Relaxed structures from a DFT study of interstitial H in amorphous In-Ga-Zn oxide (In:Ga:Zn = 3:1:1)

They can include metastable forms and reference structures, such as a clean host or a free molecule. Learned potentials proposed many of the starting structures, and made any amorphous part.

A periodic cell (Ga14HIn42O98Zn14, charge -1), relaxed in HSE06:
169
Lattice="13.0672 0 0 0 13.0672 0 0 0 13.0672" pbc="T T T"
In 9.03 2.866 0.017
O 3.677 5.368 0.144
Ga 5.513 2.083 0.154
Ga 0.051 8.618 0.342
O 6.596 9.268 0.284
Ga 12.51 3.784 0.441
O 0.17 10.4 0.44
O 6.875 3.21 0.521
O 1.177 3.034 0.761
O 6.704 6.529 0.848
O 11.851 1.965 1
In 2.562 7.153 1.111
In 8.064 8.112 1.159
O 5.706 0.753 1.336
In 4.838 9.6 1.324
Zn 4.293 12.509 1.302
O 2.5 0.267 1.423
In 9.796 11.185 1.401
O 9.095 1.276 1.478
O 9.209 4.366 1.471
In 2.851 3.938 1.579
O 9.876 9.128 1.646
In 0.368 12.24 1.65
In 7.231 4.804 1.692
O 11.93 4.883 1.831
O 0.545 7.835 1.886
O 7.898 11.608 2.069
O 11.297 12.415 2.076
Ga 10.78 1.135 2.233
O 2.128 5.64 2.454
In 7.383 0.577 2.558
O 3.223 8.558 2.625
O 4.835 11.177 2.647
Ga 10.158 5.28 2.728
O 8.801 6.839 2.842
O 6.723 8.786 2.91
O 3.632 2.78 3.09
In 0.162 6.089 3.084
Zn 1.253 9.196 3.094
O 1.069 11.025 3.179
O 0.48 0.641 3.349
In 2.532 1.041 3.427
Ga 7.405 10.429 3.405
O 6.54 5.001 3.567
In 10.128 8.367 3.642
O 11.237 6.458 3.847
O 10.967 1.676 3.984
O 9.087 10.16 4.143
In 6.845 7.05 4.163
O 9.536 4.377 4.343
In 12.928 2.393 4.503
O 0.24 4.491 4.529
O 1.01 7.704 4.464
H 11.376 12.989 4.485
In 4.374 11.22 4.598
In 3.081 7.889 4.726
Zn 0.457 11.999 4.651
Zn 4.221 3.115 4.859
O 4.899 7.047 4.917
O 6.489 11.07 4.919
O 3.554 13.062 4.912
In 7.563 3.937 5.034
O 11.42 9.183 5.029
Zn 7.249 12.993 5.074
O 11.694 12.43 5.212
O 1.743 2.008 5.302
O 3.225 9.822 5.527
O 5.933 2.66 5.602
In 11.106 5.085 5.564
In 10.298 10.86 5.715
O 7.801 8.01 5.752
Zn 12.78 8.181 5.923
O 9.085 12.819 5.865
In 10.097 1.583 5.962
O 3.395 4.257 6.136
O 11.669 3.092 6.165
In 1.382 5.088 6.198
O 6.84 5.43 6.263
Zn 7.088 9.711 6.302
O 1.041 12.003 6.472
In 4.741 5.918 6.64
O 12.603 6.211 6.597
O 2.627 6.759 6.626
In 2.425 0.627 6.746
O 8.361 2.684 6.652
O 6.58 0.116 6.971
Ga 6.569 1.968 7.19
O 9.85 5.625 7.25
O 8.724 10.367 7.224
In 2.31 10.424 7.317
In 7.81 6.798 7.465
O 0.709 9.071 7.452
O 5.687 10.165 7.546
O 11.313 11.021 7.574
Zn 8.355 12.278 7.618
In 12.464 12.68 7.695
O 10.991 1.115 7.833
O 3.679 1.916 7.945
Zn 8.807 4.143 7.938
Zn 5.276 12.018 7.905
O 3.351 12.112 7.853
Zn 12.373 2.651 7.961
O 0.73 1.224 8.104
Ga 3.26 3.705 8.063
O 1.458 4.111 8.096
O 5.633 7.285 8.173
Zn 1.755 7.49 8.226
O 11.074 8.292 8.168
O 4.629 4.847 8.433
In 11.594 6.26 8.46
Ga 9.544 9.291 8.481
O 3.109 8.867 8.74
Ga 4.973 8.942 8.67
In 12.382 9.792 8.86
O 6.358 2.24 8.978
O 8.385 8.003 9.04
O 7.491 5.288 9.133
O 11.987 4.045 9.291
O 9.416 3.171 9.446
O 0.455 6.632 9.425
O 8.613 12.849 9.383
Zn 9.855 1.306 9.478
O 0.252 11.81 9.551
Ga 5.499 5.995 9.655
In 4.354 1.492 9.846
O 5.322 12.593 9.801
Zn 1.226 0.509 9.852
O 10.052 10.199 10.001
In 0.844 3.917 10.192
O 2.965 3.453 10.329
O 10.698 6.107 10.404
O 5.11 9.632 10.417
In 7.317 3.436 10.478
Ga 10.487 4.203 10.61
O 3.913 6.58 10.678
In 8.529 6.555 10.7
In 7.069 0.193 10.796
O 10.77 0.185 10.802
O 6.525 7.236 10.883
O 12.541 9.303 10.857
Ga 9.577 11.79 10.855
O 2.863 0.375 10.969
In 4.02 11.516 11.049
O 0.545 1.967 11.062
In 3.045 8.435 11.07
O 2.332 10.354 11.054
O 5.617 4.632 11.159
In 12.781 6.736 11.345
In 6.989 9.431 11.375
O 7.785 11.393 11.409
O 5.63 1.599 11.47
O 8.292 1.769 11.462
In 0.471 11.079 11.545
O 8.742 4.624 11.585
Ga 3.876 4.262 11.69
In 10.585 9.169 11.834
O 0.177 4.826 11.989
O 8.755 8.225 12.03
In 11.903 1.205 12.102
O 11.018 3.225 12.11
O 1.396 7.713 12.368
In 5.308 6.652 12.455
O 10.359 11.115 12.492
In 1.998 1.401 12.709
O 0.391 12.916 12.687
O 11.658 7.688 12.81
O 3.78 2.771 13.003
O 3.998 8.19 13.04
O 4.429 11.212 12.994

A periodic cell (Ga14In42O98Zn14), relaxed in r2SCAN:
168
Lattice="13.0672 0 0 0 13.0672 0 0 0 13.0672" pbc="T T T"
Ga 5.441 2.171 0.035
In 9.06 2.957 0.003
O 3.669 5.416 0.125
O 6.704 9.293 0.152
Ga 0.072 8.629 0.293
O 6.831 3.258 0.422
Ga 12.529 3.752 0.462
O 0.246 10.402 0.478
In 7.607 12.996 0.621
O 1.17 3.023 0.859
O 5.744 0.683 1.027
O 11.882 1.933 1.042
O 6.567 6.519 1.01
In 2.597 7.183 1.086
O 9.179 1.171 1.222
In 8.051 8.034 1.17
In 4.916 9.582 1.236
Zn 4.256 12.521 1.278
O 2.52 0.292 1.482
O 9.122 4.352 1.535
In 2.869 3.984 1.56
In 0.45 12.251 1.697
In 7.112 4.723 1.765
O 11.896 4.902 1.795
O 0.594 7.852 1.841
O 9.914 8.869 1.801
In 9.984 10.921 1.807
O 7.99 11.583 2.043
Ga 10.763 1.052 2.216
O 11.376 12.357 2.18
O 2.165 5.689 2.501
O 3.239 8.627 2.581
O 4.964 11.199 2.576
Ga 10.148 5.256 2.736
O 8.634 6.705 2.938
O 6.707 8.788 2.851
O 3.746 2.803 3.015
In 0.13 6.13 3.03
Zn 1.205 9.239 3.068
Ga 7.328 10.452 3.33
O 1.011 11.048 3.31
O 0.494 0.648 3.368
In 2.558 1.151 3.499
O 6.324 4.707 3.641
O 11.192 6.468 3.845
O 10.871 1.817 3.867
In 9.884 8.247 3.921
O 9.118 10.296 4.024
In 6.82 6.945 4.137
In 12.871 2.375 4.425
O 9.585 4.378 4.351
O 0.955 7.726 4.419
O 0.188 4.498 4.465
In 4.215 11.15 4.451
Zn 4.665 3.37 4.579
In 3.045 7.835 4.632
Zn 0.183 12.113 4.666
O 4.918 7.104 4.878
O 6.401 11.021 4.857
O 3.565 13.039 4.906
In 7.703 3.873 5.053
O 11.262 9.113 5.234
O 1.69 2.068 5.325
Zn 7.107 12.71 5.314
O 6.14 2.447 5.482
O 3.2 9.747 5.494
In 11.187 5.024 5.554
O 7.986 8.03 5.59
O 11.6 12.571 5.596
In 10.278 10.906 5.771
O 8.932 12.789 5.815
In 10.264 1.347 5.871
Zn 12.774 8.142 5.889
O 3.575 4.223 5.966
In 1.451 4.973 6.077
O 6.909 5.514 6.102
O 11.703 3.014 6.156
Zn 7.072 9.62 6.266
O 1.016 11.93 6.441
O 2.646 6.695 6.54
In 4.779 5.953 6.599
O 12.659 6.195 6.59
In 2.377 0.597 6.718
O 8.496 2.614 6.655
O 6.56 0.049 7.115
Ga 6.718 1.917 7.169
O 8.654 10.338 7.205
O 9.902 5.581 7.25
In 2.298 10.391 7.273
In 7.96 6.763 7.382
O 0.724 8.996 7.42
O 5.642 10.128 7.434
Zn 8.371 12.222 7.676
In 12.404 12.573 7.669
O 10.972 1.057 7.895
O 3.738 1.863 7.879
Zn 12.358 2.56 7.946
Ga 3.377 3.658 7.852
O 11.069 10.918 7.911
Zn 5.189 11.96 7.905
O 3.289 12.082 7.881
Zn 8.957 4.025 7.955
O 1.59 4.113 8.004
O 0.721 1.175 8.1
O 5.688 7.26 8.122
Zn 1.792 7.393 8.154
O 4.741 4.773 8.35
In 11.654 6.254 8.454
O 11.055 8.29 8.477
Ga 5.016 8.915 8.631
Ga 9.566 9.419 8.58
O 3.147 8.773 8.735
In 12.511 9.727 8.895
O 6.554 2.159 8.958
O 8.412 7.985 8.971
O 7.559 5.234 9.067
O 12.043 4.012 9.236
O 0.497 6.68 9.443
O 8.641 12.761 9.434
Zn 9.918 1.206 9.521
O 9.476 3.077 9.505
O 0.312 11.75 9.503
Ga 5.568 5.952 9.59
Zn 1.196 0.46 9.838
O 5.231 12.62 9.769
In 4.16 1.501 9.862
In 0.894 3.852 10.116
O 2.974 3.423 10.305
O 5.282 9.67 10.331
O 9.196 10.122 10.341
O 10.768 6.032 10.406
In 6.988 0.432 10.467
In 7.31 3.456 10.508
Ga 10.558 4.144 10.595
O 3.897 6.448 10.63
In 8.602 6.5 10.612
O 6.562 7.198 10.822
O 10.757 0.072 10.911
O 12.33 9.516 10.94
O 2.806 0.305 11.012
In 2.994 8.328 10.994
O 2.333 10.284 11
In 4.048 11.44 11.026
O 0.529 1.928 11.052
O 5.637 4.676 11.14
In 7.189 9.323 11.219
Ga 9.422 11.854 11.151
O 5.584 1.819 11.31
In 12.769 6.627 11.373
O 8.243 1.756 11.557
Ga 3.825 4.427 11.576
O 8.781 4.609 11.576
In 0.516 11.119 11.566
O 7.655 11.995 11.855
O 0.26 4.742 11.979
In 10.496 9.146 11.96
O 11.063 3.223 12.133
O 8.792 7.985 12.127
In 11.895 1.18 12.154
O 1.387 7.691 12.312
In 5.377 6.644 12.433
In 1.989 1.425 12.731
O 10.149 11.03 12.742
O 0.409 12.917 12.728
O 11.686 7.661 12.811
O 4.032 8.191 12.947
O 3.716 2.821 12.954
O 4.401 11.195 12.993
